Relaxed crystal structures

Ga16PN15 (Im-3m), relaxed in r2SCANh:
{"group": "Im-3m", "cell": {"a": 8.542}, "sites": [["Ga", "8c", 0.25, 0.25, 0.25], ["Ga", "12d", 0.25, 0, 0.5], ["Ga", "12e", 0.2677, 0, 0], ["P", "2a", 0, 0, 0], ["N", "6b", 0, 0.5, 0.5], ["N", "24h", 0, 0.2549, 0.2549]]}

InGa15N16 (Im-3m), relaxed in r2SCANh:
{"group": "Im-3m", "cell": {"a": 8.47}, "sites": [["In", "2a", 0, 0, 0], ["Ga", "6b", 0, 0.5, 0.5], ["Ga", "24h", 0, 0.2525, 0.2525], ["N", "8c", 0.25, 0.25, 0.25], ["N", "12d", 0.25, 0, 0.5], ["N", "12e", 0.2604, 0, 0]]}

Ga15PN16 (Im-3m), relaxed in r2SCANh:
{"group": "Im-3m", "cell": {"a": 8.427}, "sites": [["Ga", "6b", 0, 0.5, 0.5], ["Ga", "24h", 0, 0.2503, 0.2503], ["P", "2a", 0, 0, 0], ["N", "8c", 0.25, 0.25, 0.25], ["N", "12d", 0.25, 0, 0.5], ["N", "12e", 0.2507, 0, 0]]}

MgGa14N16Po (I4/mmm), no spin, relaxed in r2SCANh:
{"group": "I4/mmm", "cell": {"a": 8.521, "c": 8.626}, "sites": [["Po", "2a", 0, 0, 0], ["Mg", "2b", 0, 0, 0.5], ["Ga", "4c", 0, 0.5, 0], ["Ga", "8h", 0.2563, 0.2563, 0], ["Ga", "16n", 0, 0.2545, 0.2574], ["N", "8f", 0.25, 0.25, 0.25], ["N", "4d", 0, 0.5, 0.25], ["N", "8j", 0.2428, 0.5, 0], ["N", "4e", 0, 0, 0.2612], ["N", "8i", 0.2646, 0, 0]]}

TlGa15N16 (Im-3m), relaxed in r2SCANh:
{"group": "Im-3m", "cell": {"a": 8.504}, "sites": [["Tl", "2a", 0, 0, 0], ["Ga", "6b", 0, 0.5, 0.5], ["Ga", "24h", 0, 0.2534, 0.2534], ["N", "8c", 0.25, 0.25, 0.25], ["N", "12d", 0.25, 0, 0.5], ["N", "12e", 0.2652, 0, 0]]}

Ga15AlN16 (Im-3m), relaxed in r2SCANh:
{"group": "Im-3m", "cell": {"a": 8.386}, "sites": [["Ga", "6b", 0, 0.5, 0.5], ["Ga", "24h", 0, 0.2493, 0.2493], ["Al", "2a", 0, 0, 0], ["N", "8c", 0.25, 0.25, 0.25], ["N", "12d", 0.25, 0, 0.5], ["N", "12e", 0.2458, 0, 0]]}

Ga15SbN16 (Im-3m), relaxed in r2SCANh:
{"group": "Im-3m", "cell": {"a": 8.527}, "sites": [["Ga", "6b", 0, 0.5, 0.5], ["Ga", "24h", 0, 0.2541, 0.2541], ["Sb", "2a", 0, 0, 0], ["N", "8c", 0.25, 0.25, 0.25], ["N", "12d", 0.25, 0, 0.5], ["N", "12e", 0.261, 0, 0]]}

Ga16AsN15 (Im-3m), relaxed in r2SCANh:
{"group": "Im-3m", "cell": {"a": 8.576}, "sites": [["Ga", "8c", 0.25, 0.25, 0.25], ["Ga", "12d", 0.25, 0, 0.5], ["Ga", "12e", 0.2715, 0, 0], ["As", "2a", 0, 0, 0], ["N", "6b", 0, 0.5, 0.5], ["N", "24h", 0, 0.2558, 0.2558]]}

Ga15BN16 (Im-3m), relaxed in r2SCANh:
{"group": "Im-3m", "cell": {"a": 8.339}, "sites": [["Ga", "6b", 0, 0.5, 0.5], ["Ga", "24h", 0, 0.2466, 0.2466], ["B", "2a", 0, 0, 0], ["N", "8c", 0.25, 0.25, 0.25], ["N", "12d", 0.25, 0, 0.5], ["N", "12e", 0.2342, 0, 0]]}

BiGa15N16 (Im-3m), relaxed in r2SCANh:
{"group": "Im-3m", "cell": {"a": 8.56}, "sites": [["Bi", "2a", 0, 0, 0], ["Ga", "6b", 0, 0.5, 0.5], ["Ga", "24h", 0, 0.2552, 0.2552], ["N", "8c", 0.25, 0.25, 0.25], ["N", "12d", 0.25, 0, 0.5], ["N", "12e", 0.2702, 0, 0]]}
